Relaxed surfaces of SiNi3 (Pm-3m)

Miller indices refer to the conventional cell with roughly a = 3.5 Å. A slab's termination, or an adsorbate's site, needn't be the most stable one. Unless it was free, the lattice is the bulk crystal's, which may come from another functional.

A (111) slab (12 Ni and 4 Si atoms), relaxed in RPBE:
16
Lattice="4.997 0 0 2.4985 4.3276 0 0 0 20.1001" pbc="T T F"
Si 0 0 7.035
Ni 3.761 2.171 7.004
Ni 6.233 2.171 7.004
Ni 4.997 4.313 7.004
Ni 1.255 0.725 9.038
Ni 3.742 0.725 9.038
Ni 2.499 2.878 9.038
Si 4.997 2.885 9
Si 2.499 1.443 11.1
Ni 4.997 1.449 11.062
Ni 3.754 3.603 11.062
Ni 6.24 3.603 11.062
Si 0 0 13.065
Ni 2.499 0.015 13.096
Ni 1.262 2.156 13.096
Ni 3.735 2.156 13.096

A (111) slab with N added as an adsorbate (1 N, 12 Ni and 4 Si atoms), relaxed in RPBE with the first 8 atoms held:
17
Lattice="4.997 0 0 2.4985 4.3276 0 0 0 20.1001" pbc="T T F"
Si 0 0 5.785
Ni 3.761 2.171 5.754
Ni 6.233 2.171 5.754
Ni 4.997 4.313 5.754
Si 4.997 2.885 7.75
Ni 1.255 0.725 7.788
Ni 3.742 0.725 7.788
Ni 2.499 2.878 7.788
Si 2.501 1.441 9.82
Ni 4.961 1.455 9.803
Ni 3.724 3.62 9.842
Ni 6.218 3.631 9.803
Ni 1.347 2.107 11.741
Si 4.915 0.047 11.84
Ni 3.82 2.105 11.95
Ni 5.084 4.295 11.95
N 3.645 3.665 12.885

A (111) slab with N added as an adsorbate (1 N, 12 Ni and 4 Si atoms), relaxed in RPBE with the first 8 atoms held:
17
Lattice="4.997 0 0 2.4985 4.3276 0 0 0 20.1001" pbc="T T F"
Si 0 0 5.785
Ni 3.761 2.171 5.754
Ni 6.233 2.171 5.754
Ni 4.997 4.313 5.754
Si 4.997 2.885 7.75
Ni 1.255 0.725 7.788
Ni 3.742 0.725 7.788
Ni 2.499 2.878 7.788
Si 2.499 1.443 9.813
Ni 4.997 1.463 9.838
Ni 3.765 3.596 9.838
Ni 6.229 3.596 9.838
Si 0 0 11.694
Ni 2.499 0.014 12.021
Ni 1.261 2.157 12.021
Ni 3.736 2.157 12.022
N 2.499 1.443 13.123

A (111) slab with O added as an adsorbate (12 Ni, 1 O and 4 Si atoms), relaxed in RPBE with the first 8 atoms held:
17
Lattice="4.997 0 0 2.4985 4.3276 0 0 0 20.1001" pbc="T T F"
Si 0 0 5.785
Ni 3.761 2.171 5.754
Ni 6.233 2.171 5.754
Ni 4.997 4.313 5.754
Si 4.997 2.885 7.75
Ni 1.255 0.725 7.788
Ni 3.742 0.725 7.788
Ni 2.499 2.878 7.788
Si 2.505 1.439 9.839
Ni 4.978 1.44 9.814
Ni 3.743 3.609 9.824
Ni 6.239 3.624 9.814
Ni 6.241 2.167 11.758
Ni 2.415 0.007 11.866
Ni 3.7 2.233 11.866
Si 2.525 4.313 11.921
O 3.883 0.643 13.015

A (111) slab with O added as an adsorbate (12 Ni, 1 O and 4 Si atoms), relaxed in RPBE with the first 8 atoms held:
17
Lattice="4.997 0 0 2.4985 4.3276 0 0 0 20.1001" pbc="T T F"
Si 0 0 5.785
Ni 3.761 2.171 5.754
Ni 6.233 2.171 5.754
Ni 4.997 4.313 5.754
Si 4.997 2.885 7.75
Ni 1.255 0.725 7.788
Ni 3.742 0.725 7.788
Ni 2.499 2.878 7.788
Si 2.534 1.422 9.829
Ni 4.972 1.452 9.801
Ni 3.728 3.618 9.848
Ni 6.226 3.623 9.801
Ni 1.367 2.096 11.713
Si 4.888 0.063 11.843
Ni 3.847 2.121 11.922
Ni 5.084 4.263 11.922
O 3.487 3.757 12.969
